Relaxed structures from a DFT study of SiOCH(CH3)2 adsorbed on Si-terminated C54-TiSi2(111)

They can include metastable forms and reference structures, such as a clean host or a free molecule. Learned potentials proposed many of the starting structures, and made any amorphous part.

A slab (C3H7OSi49Ti24), relaxed in rev-vdW-DF2 with the first 30 atoms held:
84
Lattice="11.8869 0 0 -3.2621 11.4608 0 0 0 25" pbc="T T F"
Si 0.07 2.651 6
Si 6.014 2.651 6
Si 2.945 6.471 6
Si 8.889 6.471 6
Si -0.123 10.292 6
Si 5.82 10.292 6
Si 3.042 1.896 6.934
Si 8.986 1.896 6.934
Si -0.026 5.716 6.934
Si 5.917 5.716 6.934
Si 2.849 9.536 6.934
Si 8.792 9.536 6.934
Ti 5.072 0.384 7.256
Ti 11.016 0.384 7.256
Ti 2.004 4.204 7.256
Ti 7.947 4.204 7.256
Ti -1.065 8.024 7.256
Ti 4.879 8.024 7.256
Ti -0.968 3.448 8.19
Ti 4.975 3.448 8.19
Ti 1.907 7.269 8.19
Ti 7.85 7.269 8.19
Ti -1.162 11.089 8.19
Ti 4.782 11.089 8.19
Si 1.062 1.936 8.512
Si 7.005 1.936 8.512
Si 3.937 5.757 8.512
Si 9.88 5.757 8.512
Si 0.868 9.577 8.512
Si 6.812 9.577 8.512
Si 9.974 1.209 9.442
Si 3.991 1.21 9.46
Si 0.914 5.03 9.451
Si 6.868 5.03 9.466
Si -2.139 8.838 9.458
Si 3.797 8.849 9.456
Si 8.864 3.431 9.735
Si 2.905 3.461 9.714
Si -0.15 7.274 9.737
Si 5.8 7.276 9.735
Si 2.712 11.104 9.713
Si 8.683 11.084 9.734
Si -0.041 2.7 10.548
Si 2.793 6.523 10.532
Si 8.745 6.483 10.541
Si 5.729 10.332 10.534
Si 5.911 2.719 10.632
Si -0.262 10.342 10.552
Ti 7.976 1.167 11.072
Ti -1.075 4.992 11.137
Ti 4.826 5.026 11.071
Ti 1.785 8.828 11.131
Ti 7.753 8.819 11.127
Ti 2 1.194 11.159
Ti 4.955 0.412 11.925
Ti 10.89 0.444 11.889
Ti 7.794 4.232 11.906
Ti 1.852 4.265 11.885
Ti -1.229 8.08 11.898
Ti 4.755 8.09 11.888
Si 3.981 2.798 12.179
Si 3.665 10.362 12.164
Si 9.749 2.712 12.294
Si 0.723 6.567 12.264
Si 6.643 6.551 12.33
Si -2.308 10.393 12.268
Si 0.204 2.61 12.907
Si 9.003 6.431 12.9
Si 3.05 6.496 12.885
Si 0.021 10.232 12.918
Si 5.988 10.239 12.902
Si 6.591 2.099 13.014
Si 5.665 4.25 13.403
H 3.283 4.373 14.943
O 5.346 4.662 14.963
H 4.359 2.248 15.653
C 4.111 4.405 15.684
H 3.847 6.517 16.078
C 4.207 3.059 16.381
C 3.892 5.569 16.632
H 3.279 2.851 16.934
H 5.047 3.056 17.091
H 2.947 5.44 17.18
H 4.716 5.627 17.359

A slab (C3H7OSi49Ti24), relaxed in rev-vdW-DF2 with the first 30 atoms held:
84
Lattice="11.8869 0 0 -3.2621 11.4608 0 0 0 25" pbc="T T F"
Si 0.07 2.651 6
Si 6.014 2.651 6
Si 2.945 6.471 6
Si 8.889 6.471 6
Si -0.123 10.292 6
Si 5.82 10.292 6
Si 3.042 1.896 6.934
Si 8.986 1.896 6.934
Si -0.026 5.716 6.934
Si 5.917 5.716 6.934
Si 2.849 9.536 6.934
Si 8.792 9.536 6.934
Ti 5.072 0.384 7.256
Ti 11.016 0.384 7.256
Ti 2.004 4.204 7.256
Ti 7.947 4.204 7.256
Ti -1.065 8.024 7.256
Ti 4.879 8.024 7.256
Ti -0.968 3.448 8.19
Ti 4.975 3.448 8.19
Ti 1.907 7.269 8.19
Ti 7.85 7.269 8.19
Ti -1.162 11.089 8.19
Ti 4.782 11.089 8.19
Si 1.062 1.936 8.512
Si 7.005 1.936 8.512
Si 3.937 5.757 8.512
Si 9.88 5.757 8.512
Si 0.868 9.577 8.512
Si 6.812 9.577 8.512
Si 3.837 8.85 9.442
Si 3.993 1.21 9.466
Si 9.926 1.21 9.451
Si 0.922 5.029 9.456
Si 6.873 5.018 9.458
Si -2.146 8.851 9.459
Si 2.925 3.455 9.735
Si 8.862 3.454 9.737
Si -0.163 7.283 9.713
Si 5.808 7.263 9.734
Si 2.727 11.072 9.735
Si 8.655 11.102 9.714
Si -0.081 2.703 10.532
Si 5.871 2.663 10.541
Si 2.855 6.511 10.534
Si 5.708 10.34 10.548
Si 8.749 6.522 10.552
Si -0.226 10.359 10.631
Ti 1.951 1.205 11.071
Ti 7.937 1.171 11.137
Ti -1.09 5.008 11.131
Ti 4.878 4.998 11.127
Ti 1.839 8.807 11.071
Ti 7.75 8.834 11.159
Ti 4.919 0.411 11.906
Ti 10.864 0.444 11.885
Ti 1.881 4.27 11.889
Ti 7.783 4.26 11.898
Ti -1.182 8.052 11.924
Ti 4.753 8.084 11.888
Si 0.79 6.542 12.164
Si -2.157 10.438 12.176
Si 3.768 2.73 12.331
Si 9.734 2.747 12.264
Si 6.704 6.573 12.268
Si 3.612 10.353 12.294
Si 6.128 2.61 12.9
Si 0.175 2.677 12.886
Si 3.114 6.418 12.902
Si 9.032 6.412 12.918
Si 5.954 10.251 12.907
Si 0.455 9.737 13.013
Si 2.789 0.426 13.402
H 0.398 0.585 14.935
O 2.466 0.829 14.964
H -1.839 9.876 15.58
C 1.225 0.576 15.676
H 1.007 2.68 16.134
C -1.973 10.668 16.332
C 1.03 1.715 16.66
H -2.906 10.465 16.878
H -1.133 10.624 17.042
H 0.082 1.59 17.203
H 1.854 1.733 17.388

A slab (C3H7OSi49Ti24), relaxed in rev-vdW-DF2 with the first 30 atoms held:
84
Lattice="11.8869 0 0 -3.2621 11.4608 0 0 0 25" pbc="T T F"
Si 0.07 2.651 6
Si 6.014 2.651 6
Si 2.945 6.471 6
Si 8.889 6.471 6
Si -0.123 10.292 6
Si 5.82 10.292 6
Si 3.042 1.896 6.934
Si 8.986 1.896 6.934
Si -0.026 5.716 6.934
Si 5.917 5.716 6.934
Si 2.849 9.536 6.934
Si 8.792 9.536 6.934
Ti 5.072 0.384 7.256
Ti 11.016 0.384 7.256
Ti 2.004 4.204 7.256
Ti 7.947 4.204 7.256
Ti -1.065 8.024 7.256
Ti 4.879 8.024 7.256
Ti -0.968 3.448 8.19
Ti 4.975 3.448 8.19
Ti 1.907 7.269 8.19
Ti 7.85 7.269 8.19
Ti -1.162 11.089 8.19
Ti 4.782 11.089 8.19
Si 1.062 1.936 8.512
Si 7.005 1.936 8.512
Si 3.937 5.757 8.512
Si 9.88 5.757 8.512
Si 0.868 9.577 8.512
Si 6.812 9.577 8.512
Si 4.019 1.205 9.452
Si 9.933 1.203 9.46
Si 0.931 5.024 9.461
Si 6.869 5.026 9.457
Si 3.806 8.84 9.465
Si -2.142 8.854 9.454
Si 2.932 3.437 9.738
Si 8.864 3.451 9.726
Si 5.793 7.272 9.732
Si 2.737 11.084 9.737
Si 8.669 11.102 9.727
Si -0.149 7.266 9.752
Si 5.906 2.702 10.539
Si 2.8 6.484 10.512
Si -0.234 10.33 10.536
Si 5.686 10.349 10.542
Si -0.039 2.708 10.611
Si 8.757 6.54 10.555
Ti -1.109 5.005 11.011
Ti 2.005 1.172 11.099
Ti 4.869 4.994 11.144
Ti 1.802 8.816 11.138
Ti 7.731 8.841 11.121
Ti 7.949 1.205 11.159
Ti 4.943 0.439 11.89
Ti 10.895 0.453 11.901
Ti 1.837 4.225 11.902
Ti 7.821 4.249 11.89
Ti -1.213 8.096 11.9
Ti 4.734 8.077 11.903
Si 6.712 6.562 12.23
Si -2.313 10.388 12.223
Si 3.796 2.714 12.268
Si 9.995 2.82 12.267
Si 3.633 10.394 12.266
Si 0.596 6.482 12.493
Si 3.012 6.446 12.843
Si 6.135 2.609 12.899
Si 9.076 6.394 12.919
Si 0.013 10.263 12.901
Si 5.969 10.25 12.902
Si 0.625 2.164 13.23
Si -0.294 4.392 13.539
O 1.128 1.56 14.694
H 3.688 1.243 15.296
H 2.208 3.246 15.269
C 1.841 2.299 15.716
C 3.029 1.456 16.15
H 0.04 3.225 16.492
H 2.682 0.499 16.567
H 3.614 1.984 16.919
C 0.882 2.615 16.852
H 0.483 1.683 17.277
H 1.399 3.173 17.647

A slab (C3H7OSi49Ti24), relaxed in rev-vdW-DF2 with the first 30 atoms held:
84
Lattice="11.8869 0 0 -3.2621 11.4608 0 0 0 25" pbc="T T F"
Si 0.07 2.651 6
Si 6.014 2.651 6
Si 2.945 6.471 6
Si 8.889 6.471 6
Si -0.123 10.292 6
Si 5.82 10.292 6
Si 3.042 1.896 6.934
Si 8.986 1.896 6.934
Si -0.026 5.716 6.934
Si 5.917 5.716 6.934
Si 2.849 9.536 6.934
Si 8.792 9.536 6.934
Ti 5.072 0.384 7.256
Ti 11.016 0.384 7.256
Ti 2.004 4.204 7.256
Ti 7.947 4.204 7.256
Ti -1.065 8.024 7.256
Ti 4.879 8.024 7.256
Ti -0.968 3.448 8.19
Ti 4.975 3.448 8.19
Ti 1.907 7.269 8.19
Ti 7.85 7.269 8.19
Ti -1.162 11.089 8.19
Ti 4.782 11.089 8.19
Si 1.062 1.936 8.512
Si 7.005 1.936 8.512
Si 3.937 5.757 8.512
Si 9.88 5.757 8.512
Si 0.868 9.577 8.512
Si 6.812 9.577 8.512
Si 3.984 1.208 9.45
Si -2.108 8.848 9.444
Si 9.94 1.21 9.463
Si 0.932 5.019 9.459
Si 6.864 5.029 9.455
Si 3.8 8.852 9.463
Si 2.919 3.452 9.736
Si 8.863 3.455 9.729
Si -0.135 7.264 9.735
Si 5.781 7.283 9.715
Si 2.712 11.101 9.715
Si 8.673 11.07 9.732
Si -0.068 2.665 10.54
Si 5.863 2.707 10.543
Si 2.806 6.524 10.55
Si 8.796 6.51 10.536
Si -0.236 10.337 10.545
Si 5.717 10.359 10.633
Ti 1.996 1.17 11.134
Ti 7.895 1.205 11.058
Ti -1.065 4.997 11.127
Ti 4.852 5.01 11.128
Ti 7.779 8.807 11.079
Ti 1.807 8.836 11.164
Ti 4.916 0.439 11.882
Ti 10.871 0.411 11.897
Ti 1.846 4.259 11.899
Ti 7.819 4.262 11.892
Ti -1.192 8.08 11.89
Ti 4.766 8.058 11.928
Si 6.732 6.539 12.167
Si 3.793 10.451 12.197
Si 3.804 2.745 12.258
Si 9.722 2.728 12.299
Si 0.761 6.57 12.268
Si -2.332 10.35 12.295
Si 0.199 2.599 12.898
Si 6.139 2.64 12.905
Si 3.091 6.416 12.914
Si 9.055 6.412 12.904
Si 0.007 10.246 12.904
Si 6.385 9.76 13.026
Si 8.725 0.459 13.39
O 8.316 0.908 14.919
H 9.455 2.628 15.166
H 10.895 0.661 15.693
C 9.052 1.807 15.792
H 7.246 2.904 16.251
C 10.199 1.056 16.449
C 8.054 2.379 16.781
H 9.812 0.213 17.042
H 10.762 1.726 17.115
H 7.612 1.573 17.385
H 8.551 3.092 17.454

A slab (C3H7OSi49Ti24), relaxed in rev-vdW-DF2 with the first 30 atoms held:
84
Lattice="11.8869 0 0 -3.2621 11.4608 0 0 0 25" pbc="T T F"
Si 0.07 2.651 6
Si 6.014 2.651 6
Si 2.945 6.471 6
Si 8.889 6.471 6
Si -0.123 10.292 6
Si 5.82 10.292 6
Si 3.042 1.896 6.934
Si 8.986 1.896 6.934
Si -0.026 5.716 6.934
Si 5.917 5.716 6.934
Si 2.849 9.536 6.934
Si 8.792 9.536 6.934
Ti 5.072 0.384 7.256
Ti 11.016 0.384 7.256
Ti 2.004 4.204 7.256
Ti 7.947 4.204 7.256
Ti -1.065 8.024 7.256
Ti 4.879 8.024 7.256
Ti -0.968 3.448 8.19
Ti 4.975 3.448 8.19
Ti 1.907 7.269 8.19
Ti 7.85 7.269 8.19
Ti -1.162 11.089 8.19
Ti 4.782 11.089 8.19
Si 1.062 1.936 8.512
Si 7.005 1.936 8.512
Si 3.937 5.757 8.512
Si 9.88 5.757 8.512
Si 0.868 9.577 8.512
Si 6.812 9.577 8.512
Si 3.984 1.208 9.45
Si -2.109 8.848 9.444
Si 9.94 1.21 9.463
Si 0.932 5.019 9.459
Si 6.864 5.029 9.455
Si 3.8 8.852 9.463
Si 2.919 3.452 9.736
Si 8.863 3.455 9.728
Si -0.135 7.264 9.735
Si 5.781 7.284 9.715
Si 2.713 11.101 9.715
Si 8.673 11.07 9.732
Si -0.068 2.665 10.54
Si 5.863 2.706 10.542
Si 2.806 6.524 10.55
Si 8.796 6.511 10.536
Si -0.236 10.337 10.545
Si 5.717 10.36 10.634
Ti 1.996 1.17 11.134
Ti 7.896 1.205 11.058
Ti -1.065 4.998 11.127
Ti 4.852 5.01 11.128
Ti 7.779 8.808 11.08
Ti 1.808 8.837 11.164
Ti 4.916 0.439 11.882
Ti 10.871 0.411 11.897
Ti 1.846 4.259 11.899
Ti 7.819 4.262 11.891
Ti -1.192 8.08 11.89
Ti 4.766 8.059 11.928
Si 6.732 6.539 12.167
Si 3.794 10.452 12.199
Si 3.803 2.745 12.258
Si 9.723 2.728 12.296
Si 0.761 6.571 12.268
Si -2.332 10.35 12.295
Si 0.198 2.6 12.898
Si 6.139 2.64 12.903
Si 3.091 6.417 12.914
Si 9.055 6.411 12.904
Si 0.007 10.246 12.904
Si 6.385 9.761 13.028
Si 8.726 0.46 13.392
O 8.316 0.909 14.921
H 9.398 2.672 15.127
H 10.894 0.766 15.72
C 9.016 1.856 15.773
H 7.173 2.909 16.187
C 10.18 1.161 16.459
C 7.992 2.425 16.738
H 9.815 0.324 17.074
H 10.716 1.868 17.11
H 7.57 1.623 17.362
H 8.461 3.172 17.393
